Relaxed structures from a DFT study of MoCl5 adsorbed on Mo(110) precovered with 23.2 B per nm²

They can include metastable forms and reference structures, such as a clean host or a free molecule. Learned potentials proposed many of the starting structures, and made any amorphous part.

A slab (B26Cl5Mo65, net moment 1.7 μB), relaxed in rev-vdW-DF2 with the first 32 atoms held:
96
Lattice="10.9074 0 0 -3.6358 10.2836 0 0 0 27.5" pbc="T T F"
Mo 0 0 6
Mo 2.727 0 6
Mo 5.454 0 6
Mo 8.181 0 6
Mo -0.909 2.571 6
Mo 1.818 2.571 6
Mo 4.545 2.571 6
Mo 7.272 2.571 6
Mo -1.818 5.142 6
Mo 0.909 5.142 6
Mo 3.636 5.142 6
Mo 6.363 5.142 6
Mo -2.727 7.713 6
Mo 0 7.713 6
Mo 2.727 7.713 6
Mo 5.454 7.713 6
Mo 0.909 1.285 8.226
Mo 3.636 1.285 8.226
Mo 6.363 1.285 8.226
Mo 9.089 1.285 8.226
Mo 0 3.856 8.226
Mo 2.727 3.856 8.226
Mo 5.454 3.856 8.226
Mo 8.181 3.856 8.226
Mo -0.909 6.427 8.226
Mo 1.818 6.427 8.226
Mo 4.545 6.427 8.226
Mo 7.272 6.427 8.226
Mo -1.818 8.998 8.226
Mo 0.909 8.998 8.226
Mo 3.636 8.998 8.226
Mo 6.363 8.998 8.226
Mo 4.556 2.591 10.318
Mo 6.348 5.125 10.318
Mo -2.71 7.731 10.317
Mo -0.921 10.262 10.318
Mo 10.887 0.015 10.525
Mo 1.75 2.597 10.469
Mo 7.285 2.56 10.525
Mo -1.768 5.095 10.467
Mo 3.581 5.181 10.481
Mo 0.061 7.67 10.485
Mo 5.406 7.768 10.468
Mo 1.88 10.25 10.468
Mo 8.186 0.014 10.595
Mo 9.987 2.561 10.594
Mo 0.896 5.127 10.552
Mo 2.737 7.729 10.554
Mo 3.634 1.278 12.281
Mo 7.277 6.434 12.281
Mo 5.304 3.961 12.506
Mo -1.689 8.909 12.497
Mo 1.008 1.185 12.831
Mo 6.254 1.386 12.812
Mo 2.768 3.69 12.794
Mo 8.048 3.925 12.813
Mo -1.04 6.441 12.805
Mo 1.885 6.366 12.845
Mo 4.716 6.444 12.791
Mo 6.494 8.945 12.82
Mo 0.854 9.115 12.799
Mo -0.036 3.83 12.875
Mo 3.641 9.032 12.892
Mo 9.08 1.29 12.956
B 2.702 0.113 14.072
B 4.555 2.454 14.061
B 6.476 5.169 14.06
B 8.066 7.7 14.072
B 6.295 3.26 14.327
B 0.487 7.369 14.276
B -2.666 9.597 14.337
B 4.375 0.705 14.406
B 2.888 1.86 14.398
B 1.544 4.638 14.439
B 8.064 5.923 14.403
B 6.48 6.941 14.398
B 3.399 7.269 14.426
B 10.507 0.283 14.532
B 7.659 2.295 14.531
B 1.403 2.843 14.511
B -1.441 4.858 14.52
B 3.241 5.431 14.479
B 0.211 5.666 14.526
B 5.066 8.013 14.496
B 1.991 8.193 14.533
B 2.207 10.023 14.527
B 7.463 0.481 14.576
B -0.213 2.096 14.574
B 9.305 3.084 14.573
B 5.226 9.786 14.564
Cl 3.871 4.934 16.146
Cl 4.187 8.008 17.573
Cl 1.001 5.869 17.678
Mo 3.084 6.244 18.399
Cl 4.278 4.545 19.26
Cl 2.527 7.186 20.374

A slab (B26Cl5Mo65, net moment 1.7 μB), relaxed in rev-vdW-DF2 with the first 32 atoms held:
96
Lattice="10.9074 0 0 -3.6358 10.2836 0 0 0 27.5" pbc="T T F"
Mo 0 0 6
Mo 2.727 0 6
Mo 5.454 0 6
Mo 8.181 0 6
Mo -0.909 2.571 6
Mo 1.818 2.571 6
Mo 4.545 2.571 6
Mo 7.272 2.571 6
Mo -1.818 5.142 6
Mo 0.909 5.142 6
Mo 3.636 5.142 6
Mo 6.363 5.142 6
Mo -2.727 7.713 6
Mo 0 7.713 6
Mo 2.727 7.713 6
Mo 5.454 7.713 6
Mo 0.909 1.285 8.226
Mo 3.636 1.285 8.226
Mo 6.363 1.285 8.226
Mo 9.089 1.285 8.226
Mo 0 3.856 8.226
Mo 2.727 3.856 8.226
Mo 5.454 3.856 8.226
Mo 8.181 3.856 8.226
Mo -0.909 6.427 8.226
Mo 1.818 6.427 8.226
Mo 4.545 6.427 8.226
Mo 7.272 6.427 8.226
Mo -1.818 8.998 8.226
Mo 0.909 8.998 8.226
Mo 3.636 8.998 8.226
Mo 6.363 8.998 8.226
Mo 4.556 2.593 10.317
Mo 6.347 5.123 10.318
Mo -2.712 7.73 10.318
Mo -0.92 10.264 10.318
Mo 10.893 0.01 10.525
Mo 1.757 2.602 10.467
Mo 7.292 2.557 10.525
Mo -1.771 5.086 10.469
Mo 3.575 5.185 10.485
Mo 0.055 7.673 10.481
Mo 5.401 7.76 10.468
Mo 1.886 10.257 10.468
Mo 8.192 0.009 10.595
Mo 9.993 2.557 10.594
Mo 0.899 5.125 10.552
Mo 2.738 7.728 10.554
Mo 3.64 1.292 12.281
Mo 7.266 6.423 12.281
Mo 5.326 3.948 12.497
Mo -1.67 8.892 12.506
Mo 1.018 1.183 12.813
Mo 6.269 1.392 12.82
Mo 2.784 3.737 12.805
Mo 8.053 3.917 12.831
Mo -1.079 6.411 12.794
Mo 4.673 6.414 12.799
Mo 1.737 6.47 12.845
Mo 6.494 8.929 12.812
Mo 0.867 9.165 12.791
Mo -0.013 3.814 12.875
Mo 3.666 9.015 12.892
Mo 9.097 1.278 12.956
B 2.715 0.116 14.06
B 4.571 2.458 14.072
B 6.478 5.156 14.072
B 8.067 7.684 14.061
B 6.301 3.256 14.337
B 3.149 5.486 14.275
B -2.661 9.593 14.327
B 4.383 0.711 14.397
B 2.896 1.864 14.403
B 0.222 5.573 14.439
B 8.063 5.913 14.398
B 6.478 6.93 14.406
B 2.085 8.199 14.426
B 10.519 0.273 14.531
B 7.672 2.288 14.532
B 1.424 2.832 14.52
B 1.636 4.659 14.526
B -1.423 4.841 14.511
B 3.425 7.179 14.534
B 0.404 7.437 14.479
B 5.078 7.993 14.527
B 2.23 10.018 14.496
B 7.485 0.477 14.564
B -0.194 2.088 14.573
B 9.319 3.069 14.574
B 5.238 9.768 14.576
Cl -0.275 7.864 16.146
Cl 2.506 9.217 17.57
Cl 1.592 5.492 17.674
Mo 1.228 7.577 18.397
Cl -0.776 8.114 19.261
Cl 2.307 7.377 20.371

A slab (B26Cl5Mo65, net moment 1.7 μB), relaxed in rev-vdW-DF2 with the first 32 atoms held:
96
Lattice="10.9074 0 0 -3.6358 10.2836 0 0 0 27.5" pbc="T T F"
Mo 0 0 6
Mo 2.727 0 6
Mo 5.454 0 6
Mo 8.181 0 6
Mo -0.909 2.571 6
Mo 1.818 2.571 6
Mo 4.545 2.571 6
Mo 7.272 2.571 6
Mo -1.818 5.142 6
Mo 0.909 5.142 6
Mo 3.636 5.142 6
Mo 6.363 5.142 6
Mo -2.727 7.713 6
Mo 0 7.713 6
Mo 2.727 7.713 6
Mo 5.454 7.713 6
Mo 0.909 1.285 8.226
Mo 3.636 1.285 8.226
Mo 6.363 1.285 8.226
Mo 9.089 1.285 8.226
Mo 0 3.856 8.226
Mo 2.727 3.856 8.226
Mo 5.454 3.856 8.226
Mo 8.181 3.856 8.226
Mo -0.909 6.427 8.226
Mo 1.818 6.427 8.226
Mo 4.545 6.427 8.226
Mo 7.272 6.427 8.226
Mo -1.818 8.998 8.226
Mo 0.909 8.998 8.226
Mo 3.636 8.998 8.226
Mo 6.363 8.998 8.226
Mo 4.556 2.591 10.318
Mo 6.348 5.125 10.318
Mo -2.71 7.731 10.317
Mo -0.921 10.262 10.318
Mo 10.887 0.014 10.525
Mo 1.75 2.597 10.469
Mo 7.285 2.56 10.525
Mo -1.768 5.095 10.467
Mo 3.58 5.181 10.481
Mo 0.061 7.67 10.485
Mo 5.406 7.768 10.468
Mo 1.88 10.25 10.468
Mo 8.186 0.014 10.595
Mo 9.987 2.561 10.594
Mo 0.896 5.127 10.552
Mo 2.737 7.728 10.554
Mo 3.634 1.278 12.281
Mo 7.276 6.434 12.281
Mo 5.304 3.96 12.506
Mo -1.689 8.909 12.497
Mo 1.008 1.185 12.831
Mo 6.254 1.386 12.812
Mo 2.768 3.69 12.794
Mo 8.048 3.925 12.813
Mo -1.04 6.441 12.805
Mo 1.885 6.365 12.845
Mo 4.716 6.443 12.791
Mo 6.494 8.945 12.82
Mo 0.854 9.115 12.799
Mo -0.036 3.83 12.876
Mo 3.642 9.032 12.892
Mo 9.08 1.29 12.956
B 2.702 0.113 14.072
B 4.555 2.454 14.061
B 6.476 5.169 14.06
B 8.066 7.7 14.072
B 6.295 3.259 14.327
B 0.487 7.368 14.276
B -2.666 9.596 14.337
B 4.375 0.705 14.406
B 2.887 1.86 14.398
B 1.544 4.637 14.439
B 8.064 5.922 14.403
B 6.48 6.94 14.398
B 3.399 7.269 14.426
B 10.507 0.283 14.532
B 7.659 2.295 14.531
B 1.403 2.843 14.511
B -1.441 4.858 14.52
B 3.241 5.431 14.479
B 0.211 5.666 14.526
B 5.066 8.013 14.496
B 1.991 8.193 14.534
B 2.207 10.023 14.527
B 7.463 0.481 14.576
B -0.213 2.096 14.574
B 9.305 3.084 14.573
B 5.226 9.786 14.565
Cl 3.871 4.933 16.146
Cl 4.182 8.007 17.576
Cl 1.001 5.864 17.677
Mo 3.083 6.24 18.399
Cl 4.278 4.542 19.26
Cl 2.522 7.179 20.376
